Relaxed structures: P63/mcm Ti5Si3(10-10) on Fm-3m Al(100)

4 cells of Ti5Si3(10-10) on 19 of Al(100), with [1-21-3] along [01-2]; the film is strained by +0.5% and −1.6% in the plane and +0.5% along its normal. The learned potential PET-MAD placed the film on the substrate, for up to three pairs of terminations. DFT then relaxed up to 6 Å on each side of the interface, with the rest of the substrate held and the rest of the film rigid, and the same atoms of each slab alone.

The interface (114 Al, 48 Si and 80 Ti atoms), relaxed in r2SCAN+rVV10:
242
Lattice="2.8127 8.4381 0 -16.8762 2.8127 0 0 0 38.4" pbc="T T F"
Al -7.034 1.403 7.557
Al -4.221 1.403 7.557
Al -1.409 1.403 7.557
Al -15.472 4.216 7.557
Al -12.659 4.216 7.557
Al -9.847 4.216 7.557
Al -7.034 4.216 7.557
Al -4.221 4.216 7.557
Al -1.409 4.216 7.557
Al 1.404 4.216 7.557
Al -12.659 7.028 7.557
Al -9.847 7.028 7.557
Al -7.034 7.028 7.557
Al -4.221 7.028 7.557
Al -1.409 7.028 7.557
Al 1.404 7.028 7.557
Al -12.659 9.841 7.557
Al -9.847 9.841 7.557
Al -7.034 9.841 7.557
Al -14.066 2.811 9.586
Al -11.253 2.811 9.586
Al -8.441 2.811 9.586
Al -5.628 2.811 9.586
Al -2.815 2.811 9.586
Al -0.002 2.811 9.586
Al -14.066 5.624 9.586
Al -11.253 5.624 9.586
Al -8.441 5.624 9.586
Al -5.628 5.624 9.586
Al -2.815 5.624 9.586
Al -0.002 5.624 9.586
Al -14.066 8.436 9.586
Al -11.253 8.436 9.586
Al -8.441 8.436 9.586
Al -5.628 8.436 9.586
Al -2.815 8.436 9.586
Al -0.002 8.436 9.586
Al 2.81 8.436 9.586
Al -7.032 1.406 11.6
Al -4.219 1.406 11.6
Al -1.407 1.406 11.6
Al -15.47 4.219 11.6
Al -12.657 4.219 11.6
Al -9.845 4.219 11.6
Al -7.032 4.219 11.6
Al -4.219 4.219 11.6
Al -1.407 4.219 11.6
Al 1.406 4.219 11.6
Al -12.657 7.031 11.6
Al -9.845 7.031 11.6
Al -7.032 7.031 11.6
Al -4.219 7.031 11.6
Al -1.407 7.031 11.6
Al 1.406 7.031 11.6
Al -12.657 9.844 11.6
Al -9.845 9.844 11.6
Al -7.032 9.844 11.6
Al -2.796 8.438 13.529
Al -0.013 0.012 13.6
Al -14.053 2.807 13.579
Al -11.256 2.803 13.629
Al -8.441 2.833 13.56
Al -5.604 2.821 13.577
Al -2.847 2.809 13.599
Al -0.008 2.811 13.577
Al -14.042 5.621 13.604
Al -11.238 5.623 13.619
Al -8.412 5.644 13.609
Al -5.609 5.63 13.575
Al -2.832 5.612 13.555
Al 0.012 5.594 13.583
Al -14.042 8.439 13.596
Al -11.254 8.417 13.618
Al -8.46 8.442 13.618
Al -0.012 8.434 13.572
Al -5.645 8.459 13.57
Al -7.053 1.404 15.468
Al -1.426 4.219 15.534
Al -4.21 7.035 15.496
Al -1.423 7.04 15.492
Al -1.578 1.367 15.632
Al -15.497 4.185 15.557
Al -12.685 4.224 15.619
Al -9.826 4.247 15.557
Al -6.884 4.278 15.566
Al -15.341 6.991 15.624
Al 1.385 7.021 15.585
Al -12.652 9.846 15.608
Al -9.884 9.836 15.639
Al -4.289 1.467 15.672
Al -12.584 7 15.707
Al -9.767 7.079 15.709
Al -6.978 7.065 15.662
Al -7.068 9.795 15.668
Al -4.188 4.161 15.776
Al -8.282 2.878 17.25
Al -0.098 2.768 17.299
Al -2.653 5.635 17.445
Al -11.1 5.54 17.546
Al 0.097 5.532 17.507
Al -3.116 8.541 17.453
Al -11.255 2.759 17.557
Al -14.224 2.93 17.555
Al -8.149 5.583 17.628
Al -0.364 8.238 17.597
Al -13.932 8.536 17.554
Al -5.335 6.043 17.697
Al 2.459 8.466 17.678
Al -11.227 8.447 17.797
Al -8.518 8.508 17.911
Al -5.573 2.948 18.235
Al -2.635 2.525 18.404
Al -15.027 6.532 18.767
Al -6.099 9.476 18.896
Si -1.322 6.484 19.587
Si -4.214 7.454 19.611
Si -11.196 3.931 19.72
Si -13.98 4.443 19.705
Si -9.458 5.986 19.705
Si -13.068 10.665 19.696
Si -2.08 0.364 19.773
Ti 0.043 1.914 19.824
Ti -8.37 3.568 19.809
Ti -3.562 4.748 19.789
Si -6.191 4.928 19.776
Ti 1.506 6.282 19.787
Ti -12.098 6.495 19.819
Ti -7.089 7.271 19.794
Ti -1.956 9.145 19.781
Ti -10.368 10.306 19.775
Ti -10.566 1.857 21.301
Ti -0.718 4.633 21.332
Ti -2.654 2.175 21.414
Ti -5.629 3.19 21.427
Ti -14.608 6.346 21.433
Ti -9.723 7.807 21.387
Ti -12.673 8.857 21.416
Ti -4.791 9.198 21.394
Ti -5.206 6.205 21.829
Ti -2.764 6.915 21.763
Ti -0.297 7.594 21.808
Ti -15.04 3.396 21.864
Ti -12.603 4.112 21.852
Ti -10.154 4.808 21.887
Ti -7.699 5.508 21.857
Ti 2.195 8.305 21.86
Si -7.101 8.008 22.242
Si -4.978 0.941 22.298
Si -0.048 2.374 22.293
Si -8.276 3.019 22.28
Si -3.311 4.437 22.293
Si 1.579 5.818 22.28
Si -12.016 6.593 22.329
Si -10.342 10.068 22.299
Si -1.129 5.884 23.635
Si -2.295 0.879 23.662
Si -10.964 3.064 23.654
Si -6.036 4.496 23.668
Si -14.231 5.115 23.688
Si -9.333 6.526 23.673
Si -4.372 7.926 23.651
Si -13.053 10.121 23.679
Ti -6.266 9.717 24.041
Ti -6.621 1.991 24.052
Ti -4.157 2.692 24.055
Ti -1.697 3.387 24.056
Ti 0.759 4.101 24.059
Ti -13.658 7.625 24.071
Ti -11.187 8.33 24.067
Ti -8.721 9.012 24.054
Ti 0.313 1.115 24.588
Ti -13.559 2.862 24.599
Ti -8.632 4.27 24.582
Ti -11.635 5.325 24.598
Ti -3.722 5.673 24.585
Ti -6.715 6.755 24.564
Ti 1.209 7.073 24.578
Ti -1.785 8.139 24.585
Ti -2.401 1.249 26.202
Si -5.169 1.589 26.201
Si -8.068 2.386 26.202
Ti -10.839 2.725 26.202
Si -0.247 2.995 26.201
Si -3.146 3.793 26.202
Ti -5.916 4.131 26.202
Ti -14.355 5.468 26.202
Ti -0.994 5.537 26.202
Ti -9.433 6.875 26.202
Si -12.201 7.214 26.201
Si -15.1 8.012 26.202
Ti -4.511 8.281 26.202
Si -7.279 8.621 26.201
Si -10.177 9.418 26.202
Ti -12.948 9.757 26.202
Ti 0.31 1.122 27.797
Ti -13.548 2.849 27.799
Ti -8.626 4.255 27.799
Ti -11.644 5.342 27.797
Ti -3.703 5.662 27.799
Ti -6.722 6.748 27.797
Ti 1.219 7.068 27.799
Ti -1.8 8.154 27.797
Ti -6.619 1.988 28.378
Ti -4.157 2.689 28.37
Ti -1.697 3.394 28.378
Ti 0.766 4.095 28.37
Ti -13.651 7.613 28.378
Ti -11.188 8.314 28.37
Ti -8.729 9.019 28.378
Ti -6.266 9.721 28.37
Si -2.283 0.876 28.684
Si -10.952 3.097 28.685
Si -6.03 4.504 28.685
Si -14.237 5.095 28.684
Si -1.108 5.91 28.685
Si -9.315 6.501 28.684
Si -4.393 7.908 28.684
Si -13.062 10.129 28.685
Si -4.969 0.972 30.22
Si -0.047 2.378 30.22
Si -8.268 3.001 30.223
Si -3.346 4.407 30.223
Si 1.576 5.814 30.223
Si -12.001 6.597 30.22
Si -7.079 8.004 30.22
Si -10.378 10.033 30.223
Ti -15.057 3.394 30.466
Ti -12.598 4.097 30.452
Ti -10.135 4.8 30.466
Ti -7.675 5.504 30.452
Ti -5.213 6.207 30.466
Ti -2.753 6.91 30.452
Ti -0.291 7.613 30.466
Ti 2.169 8.316 30.452
Ti -10.614 1.892 30.887
Ti -2.624 2.083 30.886
Ti -5.692 3.298 30.887
Ti -0.77 4.705 30.887
Ti -14.578 6.302 30.886
Ti -9.656 7.709 30.886
Ti -12.724 8.924 30.887
Ti -4.734 9.115 30.886

The strained slab of P63/mcm Ti5Si3(10-10) alone (48 Si and 80 Ti atoms), relaxed in r2SCAN+rVV10:
128
Lattice="2.8127 8.4381 0 -16.8762 2.8127 0 0 0 25.6" pbc="T T F"
Si -11.111 3.727 7.198
Si -14.047 4.473 7.199
Si -6.192 5.131 7.199
Si -9.128 5.878 7.199
Si -1.265 6.54 7.198
Si -4.202 7.286 7.199
Si 0.716 8.689 7.198
Si -13.222 10.757 7.198
Ti 0.073 2.001 7.325
Ti -8.355 3.384 7.326
Ti -3.434 4.791 7.325
Ti -11.883 6.223 7.325
Ti 1.49 6.195 7.326
Ti -6.959 7.627 7.325
Ti -2.038 9.034 7.325
Ti -10.466 10.416 7.325
Ti -10.564 1.835 8.815
Ti -2.641 2.144 8.816
Ti -5.642 3.242 8.816
Ti -0.72 4.648 8.816
Ti -14.594 6.363 8.816
Ti -9.672 7.769 8.816
Ti -12.673 8.867 8.816
Ti -4.75 9.176 8.816
Ti -15.04 3.396 9.36
Ti -12.579 4.099 9.359
Ti -10.118 4.802 9.361
Ti -7.658 5.505 9.358
Ti -5.196 6.208 9.359
Ti -2.734 6.911 9.358
Ti -0.274 7.615 9.362
Ti 2.187 8.318 9.358
Si -4.964 0.98 9.771
Si -0.041 2.386 9.771
Si -8.242 2.999 9.771
Si -3.32 4.405 9.771
Si 1.602 5.812 9.771
Si -11.995 6.605 9.771
Si -7.072 8.012 9.77
Si -10.351 10.031 9.771
Si -2.266 0.902 11.151
Si -10.939 3.077 11.152
Si -6.016 4.484 11.151
Si -14.22 5.12 11.151
Si -1.094 5.89 11.152
Si -9.298 6.527 11.151
Si -4.376 7.933 11.151
Si -13.048 10.11 11.151
Ti -6.602 1.989 11.547
Ti -4.141 2.693 11.55
Ti -1.68 3.396 11.546
Ti -13.634 7.615 11.547
Ti -8.711 9.021 11.546
Ti 0.781 4.099 11.55
Ti -11.173 8.318 11.55
Ti -6.251 9.725 11.55
Ti 0.338 1.116 12.075
Ti -13.543 2.863 12.075
Ti -8.621 4.269 12.075
Ti -11.616 5.335 12.075
Ti -3.699 5.675 12.075
Ti -6.694 6.741 12.074
Ti 1.224 7.082 12.075
Ti -1.771 8.148 12.074
Ti -2.384 1.251 13.69
Si -5.152 1.591 13.69
Si -8.051 2.389 13.69
Ti -10.822 2.727 13.69
Si -0.23 2.997 13.69
Si -3.129 3.795 13.69
Ti -5.899 4.133 13.69
Ti -14.338 5.47 13.69
Ti -0.977 5.539 13.69
Ti -9.416 6.877 13.69
Si -12.184 7.216 13.69
Si -15.083 8.014 13.69
Ti -4.494 8.283 13.69
Si -7.262 8.623 13.69
Si -10.16 9.42 13.69
Ti -12.931 9.758 13.69
Ti 0.327 1.125 15.285
Ti -13.531 2.851 15.288
Ti -8.609 4.257 15.288
Ti -11.627 5.344 15.285
Ti -3.686 5.664 15.288
Ti -6.705 6.75 15.285
Ti 1.236 7.07 15.288
Ti -1.783 8.156 15.285
Ti -6.603 1.989 15.866
Ti -4.14 2.691 15.858
Ti -1.68 3.396 15.866
Ti 0.783 4.097 15.858
Ti -13.634 7.615 15.866
Ti -11.171 8.316 15.858
Ti -8.712 9.021 15.866
Ti -6.249 9.723 15.858
Si -2.266 0.878 16.172
Si -10.935 3.099 16.173
Si -6.013 4.506 16.173
Si -14.22 5.097 16.172
Si -1.091 5.912 16.173
Si -9.298 6.503 16.172
Si -4.376 7.91 16.172
Si -13.045 10.131 16.173
Si -4.952 0.974 17.708
Si -0.03 2.38 17.708
Si -8.251 3.003 17.711
Si -3.329 4.409 17.711
Si 1.593 5.816 17.711
Si -11.984 6.599 17.708
Si -7.062 8.006 17.708
Si -10.361 10.035 17.711
Ti -12.581 4.099 17.94
Ti -7.659 5.506 17.94
Ti -2.736 6.912 17.94
Ti 2.186 8.318 17.94
Ti -15.04 3.396 17.954
Ti -10.118 4.802 17.954
Ti -5.196 6.209 17.954
Ti -0.274 7.615 17.954
Ti -10.597 1.894 18.376
Ti -2.607 2.085 18.374
Ti -5.675 3.3 18.376
Ti -0.753 4.707 18.376
Ti -14.561 6.304 18.374
Ti -9.639 7.711 18.374
Ti -12.707 8.926 18.376
Ti -4.717 9.117 18.374
